Relaxed surfaces of HfNi4As2 (P42/mnm)

Miller indices refer to the conventional cell with roughly a = 7.0 Å, c = 3.7 Å. A slab's termination, or an adsorbate's site, needn't be the most stable one. Unless it was free, the lattice is the bulk crystal's, which may come from another functional.

A (110) slab (24 As, 12 Hf and 48 Ni atoms), relaxed in r2SCAN with the first 32 atoms held:
84
Lattice="7.4319 0 0 3.716 9.9049 0 0 0 29.8574" pbc="T T F"
Ni 3.716 2.806 12.452
Ni 7.432 2.806 12.452
Ni 3.716 7.099 12.452
Ni 7.432 7.099 12.452
Ni 1.858 1.256 13.343
Ni 5.574 1.256 13.343
As 3.716 4.952 13.342
As 7.432 4.952 13.342
Ni 5.574 8.649 13.343
Ni 9.29 8.649 13.343
As 0 0 14.002
As 3.716 0 14.002
Ni 1.858 3.696 14.002
Ni 5.574 3.696 14.002
Ni 5.574 6.209 14.002
Ni 9.29 6.209 14.002
Ni 3.716 2.147 14.892
Ni 7.432 2.147 14.892
Ni 3.716 7.758 14.892
Ni 7.432 7.758 14.892
Hf 1.858 0 16.149
Hf 5.574 0 16.149
As 1.858 2.806 16.149
As 5.574 2.806 16.149
Hf 3.716 4.952 16.149
Hf 7.432 4.952 16.149
As 5.574 7.099 16.149
As 9.29 7.099 16.149
Ni 3.716 2.147 17.405
Ni 7.432 2.147 17.405
Ni 3.716 7.758 17.405
Ni 7.432 7.758 17.405
Ni 7.432 2.23 7.818
Ni 3.716 7.677 7.82
As 0 0.001 8.159
As 3.716 -0.001 8.404
Ni 1.833 3.67 8.601
Ni 5.599 3.67 8.601
As 3.716 4.907 8.552
As 7.432 5 8.554
Ni 5.549 6.237 8.601
Ni 9.315 6.237 8.601
Ni 1.855 1.235 9.087
Ni 5.577 1.235 9.087
Ni 5.569 8.672 9.088
Ni 9.295 8.672 9.088
Ni 3.716 2.86 9.911
Ni 7.432 7.05 9.91
Ni 7.432 3.007 10.03
Ni 3.716 6.897 10.031
Hf 5.575 4.952 11.096
Hf 9.289 4.952 11.096
Hf 0 0 11.164
Hf 3.716 0 11.201
As 1.864 2.145 11.193
As 5.568 2.145 11.193
As 5.58 7.759 11.193
As 9.284 7.759 11.193
As 3.716 0.007 18.227
As 3.716 9.898 18.228
Ni 1.823 3.646 18.352
Ni 5.609 3.646 18.352
Ni 5.608 6.258 18.351
Ni 9.256 6.258 18.351
As 3.716 4.951 18.783
As 7.432 4.954 18.96
Ni 1.829 1.264 19.068
Ni 5.603 1.264 19.068
Ni 5.603 8.641 19.068
Ni 9.261 8.641 19.068
Ni 3.716 2.723 19.876
Ni 3.716 7.18 19.874
Ni 7.432 2.822 20.102
Ni 7.432 7.083 20.104
Hf 3.716 0.02 20.854
Hf 2.029 4.952 20.869
Hf 5.403 4.952 20.869
Hf 3.716 9.884 20.854
As 1.896 2.138 21.385
As 5.536 2.138 21.385
As 5.535 7.767 21.385
As 9.329 7.767 21.385
Ni 3.716 3.705 22.23
Ni 3.716 6.201 22.228
